Relaxed crystal structures

Ba2MnReO6 (R-3m), relaxed in PBE+U:
{"group": "R-3m", "cell": {"a": 5.868, "c": 29.699}, "sites": [["Ba", "6c", 0, 0, 0.1249], ["Ba", "6c", 0, 0, 0.2868], ["Mn", "3a", 0, 0, 0], ["Mn", "3b", 0, 0, 0.5], ["Re", "6c", 0, 0, 0.4101], ["O", "18h", 0.1548, 0.8452, 0.4504], ["O", "18h", 0.8421, 0.1579, 0.3756]]}

Ba2MnWO6 (R-3m), relaxed in r2SCAN:
{"group": "R-3m", "cell": {"a": 5.828, "c": 29.436}, "sites": [["Ba", "6c", 0, 0, 0.1291], ["Ba", "6c", 0, 0, 0.2857], ["Mn", "3a", 0, 0, 0], ["Mn", "3b", 0, 0, 0.5], ["W", "6c", 0, 0, 0.409], ["O", "18h", 0.1529, 0.8471, 0.4516], ["O", "18h", 0.8415, 0.1585, 0.3752]]}

Ba2MnSbO6 (R-3m), relaxed in PBE+U:
{"group": "R-3m", "cell": {"a": 5.925, "c": 29.727}, "sites": [["Ba", "6c", 0, 0, 0.1273], ["Ba", "6c", 0, 0, 0.2897], ["Mn", "3a", 0, 0, 0], ["Mn", "3b", 0, 0, 0.5], ["Sb", "6c", 0, 0, 0.41], ["O", "18h", 0.1473, 0.8527, 0.4588], ["O", "18h", 0.8365, 0.1635, 0.3764]]}
